Computed properties of Mg3Sb2As2P2 (Cmm2)

This crystal was derived from Mg3Sb2P4 (P-43m; itself a randomly generated crystal) by making a 1 + 1 superlattice of P and As (001) planes (on the ordered crystal's own axes).

r2SCAN: meta-GGA DFT (VASP), gave the structure
PBEsol: plane-wave DFT (Quantum ESPRESSO), relaxed for itself
PET-OMAD-S: machine-learned potential, relaxed for itself
rVV10: plane-wave DFT (VASP), relaxed for itself

Computing times, on virtual CPUs of a shared Intel Xeon server
Method | k-points | One run
r2SCAN (VASP) | 6×6×6 | not given
r2SCAN (GPAW) | 6×6×6 | 3.9 min on 8 CPUs
PBEsol (Quantum ESPRESSO) | 6×6×6 | not given
rVV10 (VASP) | 6×6×6 | not given
r2SCAN+SOC (VASP) | 6×6×6 | not given
PET-OMAD-S | n/a | under 1 s on 1 CPU
One run is the wall time to compute the 9-atom cell from scratch, at fixed geometry with those k-points, plus any analysis of its bands, orbitals and charges, which differs between methods.

The formation energy's elemental references include orthorhombic P. The density of states is a broadened average over interpolated bands, and can be 20% or more from the value at the Fermi level itself. The k-mesh alone can make changes of about 3% in the density of states, so its trend here is hardly resolved.

Method | Formation energy (eV/atom) | Volume per atom (Å³) | Bulk modulus (GPa) | Density of states within 0.4 eV of E_F (states/eV per atom)
r2SCAN | −0.181 | 26.72 | n/a | 0.23
PBEsol | −0.093 | 26.47 | n/a | 0.25
PET-OMAD-S | −0.097 | 26.29 | 48 | n/a
rVV10 | −0.112 | 27.80 | n/a | 0.25

It has no band gap in r2SCAN.

At 0 K, PET-OMAD-S finds no imaginary vibration in a supercell of 72 atoms.

The crystal is orthorhombic (Cmm2). Its primitive cell in extended XYZ format, in Å:
9
Lattice="6.2055 0.0529 0 0.0529 6.2055 0 0 0 6.2455" pbc="T T T"
Mg 0.026 3.103 6.146
Mg 3.103 0.026 6.146
Mg 0 0 3.146
As 1.574 1.574 1.542
As 4.685 4.685 1.542
P 1.568 4.691 4.697
P 4.691 1.568 4.697
Sb 0 0 0.039
Sb 3.129 3.129 3.271